Relaxed structures from a DFT study of O at the Σ9 (114)[1-10] symmetric tilt grain boundary in fcc Ir

They can include metastable forms and reference structures, such as a clean host or a free molecule. Learned potentials proposed many of the starting structures, and made any amorphous part.

A slab (200 Ir and 1 O atoms), relaxed in r2SCAN with the first 36 atoms held:
201
Lattice="10.8752 0 0 5.4376 11.5349 0 0 0 35.73" pbc="T T F"
Ir 2.04 4.224 15.573
Ir 4.759 4.224 15.573
Ir 7.477 4.224 15.573
Ir 10.196 4.224 15.573
Ir 6.118 8.422 16.151
Ir 8.837 8.422 16.151
Ir 11.555 8.422 16.151
Ir 14.274 8.422 16.151
Ir 2.04 1.862 16.715
Ir 4.759 1.862 16.715
Ir 7.477 1.862 16.715
Ir 10.196 1.862 16.715
Ir 4.759 6.303 17.214
Ir 7.477 6.303 17.214
Ir 10.196 6.303 17.214
Ir 12.915 6.303 17.214
Ir 4.759 9.906 17.844
Ir 7.477 9.906 17.844
Ir 10.196 9.906 17.844
Ir 12.915 9.906 17.844
Ir 3.399 4.138 17.882
Ir 6.118 4.138 17.882
Ir 8.837 4.138 17.882
Ir 11.555 4.138 17.882
Ir 0.68 0.536 18.513
Ir 3.399 0.536 18.513
Ir 6.118 0.536 18.513
Ir 8.837 0.536 18.513
Ir 6.118 7.629 19.012
Ir 8.837 7.629 19.012
Ir 11.555 7.629 19.012
Ir 14.274 7.629 19.012
Ir 2.04 2.655 19.575
Ir 4.759 2.655 19.575
Ir 7.477 2.655 19.575
Ir 10.196 2.655 19.575
Ir 3.401 1.842 6.5
Ir 6.12 1.842 6.5
Ir 8.839 1.842 6.5
Ir 11.557 1.842 6.5
Ir 7.48 11.047 7.016
Ir 10.199 11.047 7.016
Ir 12.918 11.047 7.016
Ir 15.637 11.047 7.016
Ir 2.042 4.011 7.608
Ir 4.76 4.011 7.608
Ir 7.479 4.011 7.608
Ir 10.198 4.011 7.608
Ir 6.12 8.862 7.997
Ir 8.838 8.862 7.997
Ir 11.557 8.862 7.997
Ir 14.276 8.862 7.997
Ir 2.041 1.547 8.662
Ir 4.76 1.547 8.662
Ir 7.478 1.547 8.663
Ir 10.197 1.547 8.662
Ir 3.401 6.059 8.78
Ir 6.12 6.059 8.78
Ir 8.839 6.059 8.78
Ir 11.558 6.059 8.78
Ir 7.479 10.556 9.517
Ir 10.198 10.556 9.517
Ir 12.917 10.556 9.517
Ir 15.635 10.556 9.517
Ir 3.4 3.507 9.859
Ir 6.119 3.507 9.859
Ir 8.838 3.507 9.859
Ir 11.557 3.507 9.859
Ir 4.759 7.958 10.162
Ir 7.478 7.958 10.162
Ir 10.197 7.958 10.162
Ir 12.915 7.958 10.163
Ir 0.682 0.902 10.874
Ir 3.401 0.902 10.874
Ir 6.119 0.902 10.874
Ir 8.838 0.902 10.874
Ir 4.759 5.462 11.094
Ir 7.478 5.462 11.094
Ir 10.197 5.462 11.094
Ir 12.915 5.462 11.094
Ir 6.119 9.915 11.723
Ir 8.838 9.915 11.723
Ir 11.556 9.915 11.723
Ir 14.275 9.915 11.723
Ir 2.041 2.855 12.109
Ir 4.76 2.855 12.109
Ir 7.478 2.855 12.109
Ir 10.197 2.855 12.109
Ir 6.119 7.39 12.469
Ir 8.838 7.39 12.469
Ir 11.556 7.39 12.469
Ir 14.275 7.39 12.469
Ir 2.041 0.29 13.168
Ir 4.76 0.29 13.168
Ir 7.478 0.289 13.168
Ir 10.197 0.29 13.168
Ir 3.399 4.8 13.339
Ir 6.118 4.801 13.339
Ir 8.837 4.8 13.339
Ir 11.556 4.8 13.339
Ir 4.759 9.324 14.005
Ir 7.478 9.323 14.004
Ir 10.197 9.324 14.005
Ir 12.916 9.323 14.005
Ir 3.4 2.228 14.401
Ir 6.118 2.228 14.401
Ir 8.837 2.228 14.401
Ir 11.556 2.228 14.401
Ir 4.759 6.699 14.641
Ir 7.478 6.699 14.641
Ir 10.197 6.699 14.641
Ir 12.915 6.699 14.641
Ir 6.118 11.207 15.567
Ir 8.836 11.207 15.567
Ir 11.555 11.208 15.567
Ir 14.274 11.208 15.567
Ir 4.757 5.441 20.169
Ir 7.477 5.435 20.153
Ir 10.196 5.44 20.168
Ir 12.914 5.437 20.16
Ir 6.118 9.986 20.152
Ir 8.836 9.986 20.152
Ir 11.556 9.986 20.154
Ir 14.274 9.987 20.154
Ir 0.683 0.928 21.084
Ir 3.397 0.928 21.084
Ir 6.116 0.928 21.083
Ir 8.839 0.928 21.083
Ir 4.752 7.994 21.33
Ir 7.478 7.989 21.323
Ir 10.203 7.994 21.33
Ir 12.915 7.994 21.326
Ir 3.398 3.554 21.725
Ir 6.118 3.553 21.721
Ir 8.837 3.553 21.72
Ir 11.557 3.554 21.725
Ir 7.477 10.568 22.388
Ir 10.195 10.566 22.388
Ir 12.915 10.568 22.388
Ir 15.634 10.566 22.388
Ir 3.396 6.057 22.563
Ir 6.114 6.052 22.558
Ir 8.842 6.052 22.558
Ir 11.56 6.057 22.563
Ir 2.04 1.623 23.255
Ir 4.755 1.621 23.255
Ir 7.478 1.619 23.253
Ir 10.2 1.621 23.255
Ir 6.127 8.613 23.601
Ir 8.829 8.612 23.601
Ir 11.553 8.627 23.628
Ir 14.277 8.627 23.628
Ir 2.04 4.148 24.005
Ir 4.758 4.147 24.006
Ir 7.478 4.145 24.002
Ir 10.197 4.146 24.006
Ir 6.119 11.221 24.631
Ir 8.836 11.221 24.632
Ir 11.554 11.226 24.634
Ir 14.276 11.226 24.634
Ir 7.478 6.669 24.846
Ir 4.756 6.675 24.858
Ir 10.2 6.675 24.858
Ir 12.916 6.668 24.856
Ir 6.113 2.197 25.546
Ir 8.842 2.197 25.545
Ir 3.398 2.19 25.571
Ir 11.556 2.19 25.571
Ir 4.745 9.275 25.888
Ir 7.478 9.268 25.864
Ir 10.211 9.275 25.888
Ir 12.915 9.265 25.868
Ir 3.401 4.785 26.221
Ir 6.119 4.789 26.206
Ir 8.838 4.789 26.206
Ir 11.556 4.785 26.221
Ir 2.042 0.287 26.936
Ir 7.48 0.348 26.909
Ir 4.763 0.279 26.95
Ir 10.196 0.279 26.95
Ir 6.115 7.311 27.059
Ir 8.839 7.311 27.06
Ir 11.558 7.314 27.071
Ir 14.272 7.314 27.071
Ir 2.04 3.088 27.724
Ir 4.768 3.081 27.719
Ir 7.478 3.082 27.718
Ir 10.188 3.081 27.718
Ir 6.114 9.77 28.116
Ir 8.844 9.768 28.117
Ir 11.508 9.852 28.175
Ir 14.326 9.852 28.175
Ir 3.387 5.286 28.731
Ir 6.12 5.256 28.707
Ir 8.838 5.255 28.707
Ir 11.571 5.286 28.731
Ir 4.804 7.53 29.241
Ir 10.151 7.531 29.241
Ir 7.478 7.609 29.221
Ir 12.916 7.52 29.286
O 12.917 9.61 29.588

A slab (200 Ir and 1 O atoms), relaxed in r2SCAN with the first 36 atoms held:
201
Lattice="10.8752 0 0 5.4376 11.5349 0 0 0 35.73" pbc="T T F"
Ir 2.04 4.224 15.573
Ir 4.759 4.224 15.573
Ir 7.477 4.224 15.573
Ir 10.196 4.224 15.573
Ir 6.118 8.422 16.151
Ir 8.837 8.422 16.151
Ir 11.555 8.422 16.151
Ir 14.274 8.422 16.151
Ir 2.04 1.862 16.715
Ir 4.759 1.862 16.715
Ir 7.477 1.862 16.715
Ir 10.196 1.862 16.715
Ir 4.759 6.303 17.214
Ir 7.477 6.303 17.214
Ir 10.196 6.303 17.214
Ir 12.915 6.303 17.214
Ir 4.759 9.906 17.844
Ir 7.477 9.906 17.844
Ir 10.196 9.906 17.844
Ir 12.915 9.906 17.844
Ir 3.399 4.138 17.882
Ir 6.118 4.138 17.882
Ir 8.837 4.138 17.882
Ir 11.555 4.138 17.882
Ir 0.68 0.536 18.513
Ir 3.399 0.536 18.513
Ir 6.118 0.536 18.513
Ir 8.837 0.536 18.513
Ir 6.118 7.629 19.012
Ir 8.837 7.629 19.012
Ir 11.555 7.629 19.012
Ir 14.274 7.629 19.012
Ir 2.04 2.655 19.575
Ir 4.759 2.655 19.575
Ir 7.477 2.655 19.575
Ir 10.196 2.655 19.575
Ir 3.401 1.842 6.499
Ir 6.12 1.842 6.499
Ir 8.838 1.842 6.499
Ir 11.557 1.842 6.499
Ir 7.48 11.047 7.015
Ir 10.198 11.047 7.015
Ir 12.917 11.047 7.015
Ir 15.636 11.047 7.015
Ir 2.041 4.011 7.608
Ir 4.76 4.011 7.608
Ir 7.479 4.011 7.608
Ir 10.198 4.011 7.608
Ir 6.119 8.862 7.997
Ir 8.838 8.862 7.997
Ir 11.557 8.862 7.997
Ir 14.276 8.862 7.997
Ir 2.041 1.547 8.662
Ir 4.759 1.547 8.662
Ir 7.478 1.547 8.662
Ir 10.197 1.547 8.662
Ir 3.401 6.059 8.78
Ir 6.12 6.06 8.78
Ir 8.839 6.06 8.78
Ir 11.558 6.059 8.78
Ir 7.479 10.556 9.517
Ir 10.198 10.556 9.517
Ir 12.917 10.556 9.517
Ir 15.635 10.556 9.517
Ir 3.4 3.507 9.859
Ir 6.119 3.507 9.859
Ir 8.838 3.507 9.859
Ir 11.556 3.507 9.859
Ir 4.759 7.958 10.163
Ir 7.478 7.958 10.162
Ir 10.196 7.958 10.163
Ir 12.915 7.958 10.163
Ir 0.681 0.902 10.874
Ir 3.4 0.902 10.874
Ir 6.119 0.902 10.874
Ir 8.838 0.902 10.874
Ir 4.759 5.462 11.094
Ir 7.478 5.462 11.094
Ir 10.196 5.462 11.094
Ir 12.915 5.462 11.094
Ir 6.119 9.915 11.723
Ir 8.838 9.915 11.723
Ir 11.556 9.915 11.723
Ir 14.275 9.915 11.723
Ir 2.041 2.855 12.109
Ir 4.759 2.855 12.109
Ir 7.478 2.855 12.108
Ir 10.197 2.855 12.109
Ir 6.119 7.39 12.469
Ir 8.837 7.39 12.468
Ir 11.556 7.39 12.468
Ir 14.275 7.39 12.468
Ir 2.041 0.29 13.168
Ir 4.759 0.29 13.168
Ir 7.478 0.29 13.167
Ir 10.197 0.29 13.168
Ir 3.399 4.801 13.339
Ir 6.118 4.8 13.339
Ir 8.837 4.8 13.339
Ir 11.556 4.801 13.339
Ir 4.759 9.323 14.005
Ir 7.478 9.323 14.005
Ir 10.197 9.324 14.005
Ir 12.916 9.324 14.005
Ir 3.4 2.228 14.401
Ir 6.118 2.228 14.401
Ir 8.837 2.228 14.401
Ir 11.556 2.228 14.401
Ir 4.759 6.699 14.641
Ir 7.478 6.699 14.641
Ir 10.196 6.699 14.641
Ir 12.915 6.699 14.641
Ir 6.117 11.208 15.567
Ir 8.836 11.208 15.566
Ir 11.555 11.208 15.567
Ir 14.274 11.208 15.567
Ir 4.758 5.439 20.163
Ir 7.476 5.437 20.161
Ir 10.195 5.438 20.162
Ir 12.914 5.441 20.16
Ir 6.117 9.985 20.154
Ir 8.836 9.986 20.154
Ir 11.555 9.986 20.154
Ir 14.273 9.986 20.154
Ir 0.678 0.927 21.084
Ir 3.402 0.927 21.084
Ir 6.12 0.927 21.082
Ir 8.834 0.927 21.081
Ir 4.758 7.993 21.328
Ir 7.477 7.992 21.327
Ir 10.197 7.993 21.327
Ir 12.915 7.992 21.328
Ir 3.402 3.555 21.72
Ir 6.118 3.553 21.726
Ir 8.838 3.553 21.726
Ir 11.554 3.555 21.721
Ir 7.477 10.565 22.386
Ir 10.198 10.567 22.387
Ir 12.915 10.564 22.387
Ir 15.632 10.567 22.387
Ir 3.397 6.056 22.562
Ir 6.115 6.057 22.559
Ir 8.84 6.056 22.559
Ir 11.558 6.056 22.562
Ir 2.04 1.614 23.254
Ir 4.763 1.622 23.252
Ir 7.478 1.624 23.252
Ir 10.193 1.622 23.252
Ir 6.117 8.621 23.621
Ir 8.838 8.621 23.621
Ir 11.558 8.619 23.621
Ir 14.273 8.619 23.621
Ir 2.04 4.135 23.994
Ir 4.75 4.149 24.008
Ir 10.205 4.149 24.008
Ir 7.478 4.15 24.001
Ir 6.113 11.219 24.633
Ir 8.841 11.219 24.633
Ir 11.559 11.226 24.637
Ir 14.271 11.226 24.636
Ir 7.478 6.666 24.849
Ir 4.753 6.67 24.859
Ir 10.204 6.67 24.859
Ir 12.916 6.655 24.867
Ir 3.4 2.194 25.535
Ir 11.555 2.195 25.534
Ir 6.118 2.191 25.564
Ir 8.838 2.192 25.564
Ir 4.751 9.275 25.87
Ir 7.478 9.275 25.871
Ir 10.204 9.275 25.87
Ir 12.916 9.275 25.87
Ir 3.4 4.793 26.24
Ir 6.12 4.788 26.203
Ir 8.837 4.788 26.203
Ir 11.558 4.794 26.24
Ir 4.756 0.314 26.938
Ir 7.479 0.304 26.932
Ir 10.203 0.314 26.938
Ir 2.042 0.301 26.952
Ir 6.118 7.317 27.057
Ir 8.837 7.317 27.057
Ir 11.555 7.302 27.077
Ir 14.275 7.301 27.078
Ir 2.041 3.025 27.692
Ir 4.767 3.075 27.728
Ir 7.479 3.096 27.723
Ir 10.19 3.076 27.728
Ir 6.114 9.803 28.109
Ir 8.842 9.803 28.109
Ir 11.552 9.761 28.139
Ir 14.28 9.761 28.139
Ir 6.085 5.283 28.711
Ir 8.874 5.282 28.711
Ir 3.493 5.148 28.778
Ir 11.466 5.149 28.778
Ir 7.479 7.55 29.224
Ir 4.806 7.677 29.217
Ir 10.15 7.678 29.217
Ir 12.916 7.775 29.241
O 12.917 5.81 29.989

A slab (199 Ir and 1 O atoms), relaxed in r2SCAN with the first 36 atoms held:
200
Lattice="10.8752 0 0 5.4376 11.5349 0 0 0 35.73" pbc="T T F"
Ir 2.04 4.224 15.573
Ir 4.759 4.224 15.573
Ir 7.477 4.224 15.573
Ir 10.196 4.224 15.573
Ir 6.118 8.422 16.151
Ir 8.837 8.422 16.151
Ir 11.555 8.422 16.151
Ir 14.274 8.422 16.151
Ir 2.04 1.862 16.715
Ir 4.759 1.862 16.715
Ir 7.477 1.862 16.715
Ir 10.196 1.862 16.715
Ir 4.759 6.303 17.214
Ir 7.477 6.303 17.214
Ir 10.196 6.303 17.214
Ir 12.915 6.303 17.214
Ir 4.759 9.906 17.844
Ir 7.477 9.906 17.844
Ir 10.196 9.906 17.844
Ir 12.915 9.906 17.844
Ir 3.399 4.138 17.882
Ir 6.118 4.138 17.882
Ir 8.837 4.138 17.882
Ir 11.555 4.138 17.882
Ir 0.68 0.536 18.513
Ir 3.399 0.536 18.513
Ir 6.118 0.536 18.513
Ir 8.837 0.536 18.513
Ir 6.118 7.629 19.012
Ir 8.837 7.629 19.012
Ir 11.555 7.629 19.012
Ir 14.274 7.629 19.012
Ir 2.04 2.655 19.575
Ir 4.759 2.655 19.575
Ir 7.477 2.655 19.575
Ir 10.196 2.655 19.575
O 6.12 11.261 5.758
Ir 6.119 1.817 6.517
Ir 3.521 1.927 6.516
Ir 8.717 1.929 6.515
Ir 7.555 10.95 6.963
Ir 15.561 10.951 6.963
Ir 10.148 11.051 7.026
Ir 12.968 11.052 7.026
Ir 4.751 4.047 7.632
Ir 7.486 4.047 7.633
Ir 2.061 4.061 7.652
Ir 10.177 4.061 7.652
Ir 8.843 8.851 8.004
Ir 11.557 8.866 8.007
Ir 14.27 8.85 8.005
Ir 6.119 8.781 8.055
Ir 2.004 1.544 8.566
Ir 10.233 1.545 8.566
Ir 4.749 1.551 8.677
Ir 7.488 1.552 8.677
Ir 3.401 6.08 8.783
Ir 6.12 6.08 8.786
Ir 8.839 6.081 8.783
Ir 11.557 6.09 8.763
Ir 7.476 10.56 9.503
Ir 10.193 10.558 9.531
Ir 12.919 10.559 9.531
Ir 15.638 10.56 9.503
Ir 11.557 3.479 9.82
Ir 3.387 3.483 9.865
Ir 6.118 3.506 9.869
Ir 8.85 3.483 9.865
Ir 4.755 7.961 10.194
Ir 7.481 7.961 10.194
Ir 10.197 7.968 10.174
Ir 12.915 7.969 10.174
Ir 0.681 0.902 10.834
Ir 3.393 0.905 10.866
Ir 6.119 0.903 10.87
Ir 8.845 0.905 10.867
Ir 4.753 5.454 11.095
Ir 7.483 5.454 11.095
Ir 10.202 5.46 11.091
Ir 12.909 5.46 11.09
Ir 8.824 9.921 11.721
Ir 11.556 9.919 11.723
Ir 14.288 9.92 11.721
Ir 6.118 9.919 11.752
Ir 2.036 2.849 12.105
Ir 10.201 2.849 12.105
Ir 4.756 2.858 12.105
Ir 7.481 2.858 12.105
Ir 6.119 7.382 12.47
Ir 8.842 7.389 12.475
Ir 11.556 7.392 12.474
Ir 14.271 7.389 12.475
Ir 2.035 0.292 13.162
Ir 4.749 0.294 13.157
Ir 7.489 0.294 13.158
Ir 10.204 0.293 13.162
Ir 3.395 4.8 13.338
Ir 6.118 4.795 13.343
Ir 8.842 4.8 13.338
Ir 11.556 4.797 13.337
Ir 4.754 9.322 14.007
Ir 7.483 9.322 14.006
Ir 10.197 9.325 14.001
Ir 12.916 9.325 14.002
Ir 3.397 2.228 14.402
Ir 6.118 2.227 14.397
Ir 8.839 2.228 14.402
Ir 11.556 2.227 14.401
Ir 4.756 6.696 14.643
Ir 7.48 6.696 14.643
Ir 10.198 6.697 14.645
Ir 12.913 6.697 14.645
Ir 11.555 11.224 15.525
Ir 6.117 11.21 15.567
Ir 8.839 11.205 15.574
Ir 14.272 11.204 15.573
Ir 4.758 5.441 20.161
Ir 7.477 5.44 20.161
Ir 10.195 5.439 20.161
Ir 12.914 5.439 20.161
Ir 6.117 9.986 20.154
Ir 8.836 9.987 20.154
Ir 11.555 9.986 20.153
Ir 14.274 9.987 20.154
Ir 0.68 0.93 21.085
Ir 3.4 0.93 21.085
Ir 6.118 0.93 21.085
Ir 8.837 0.93 21.085
Ir 4.759 7.993 21.327
Ir 7.478 7.993 21.327
Ir 10.197 7.993 21.327
Ir 12.915 7.993 21.326
Ir 3.4 3.554 21.722
Ir 6.119 3.555 21.722
Ir 8.837 3.554 21.722
Ir 11.556 3.555 21.722
Ir 7.478 10.567 22.386
Ir 10.196 10.567 22.387
Ir 12.915 10.567 22.387
Ir 15.633 10.567 22.386
Ir 3.4 6.055 22.56
Ir 6.119 6.055 22.56
Ir 8.837 6.055 22.56
Ir 11.556 6.055 22.56
Ir 2.04 1.621 23.258
Ir 4.759 1.621 23.258
Ir 7.478 1.621 23.258
Ir 10.197 1.621 23.258
Ir 6.119 8.621 23.618
Ir 8.838 8.621 23.618
Ir 11.556 8.621 23.618
Ir 14.275 8.621 23.618
Ir 2.04 4.145 24.004
Ir 4.759 4.145 24.004
Ir 7.478 4.145 24.004
Ir 10.197 4.145 24.004
Ir 6.118 11.227 24.632
Ir 8.837 11.228 24.632
Ir 11.556 11.227 24.632
Ir 14.275 11.228 24.632
Ir 4.76 6.668 24.853
Ir 7.478 6.668 24.853
Ir 10.197 6.668 24.853
Ir 12.916 6.668 24.853
Ir 3.399 2.189 25.564
Ir 6.118 2.189 25.564
Ir 8.837 2.189 25.564
Ir 11.556 2.189 25.564
Ir 4.759 9.273 25.868
Ir 7.478 9.273 25.868
Ir 10.197 9.273 25.868
Ir 12.916 9.273 25.868
Ir 3.401 4.786 26.21
Ir 6.119 4.786 26.21
Ir 8.838 4.786 26.21
Ir 11.557 4.786 26.21
Ir 2.042 0.29 26.946
Ir 4.761 0.29 26.946
Ir 7.479 0.29 26.946
Ir 10.198 0.29 26.946
Ir 6.119 7.313 27.065
Ir 8.837 7.313 27.065
Ir 11.556 7.313 27.065
Ir 14.275 7.313 27.065
Ir 2.041 3.093 27.73
Ir 4.76 3.093 27.73
Ir 7.479 3.093 27.73
Ir 10.197 3.093 27.73
Ir 6.119 9.777 28.119
Ir 8.838 9.776 28.119
Ir 11.557 9.777 28.119
Ir 14.276 9.776 28.119
Ir 3.401 5.278 28.711
Ir 6.12 5.278 28.711
Ir 8.839 5.278 28.711
Ir 11.558 5.277 28.711
Ir 4.76 7.608 29.228
Ir 7.479 7.608 29.228
Ir 10.198 7.608 29.228
Ir 12.916 7.608 29.228
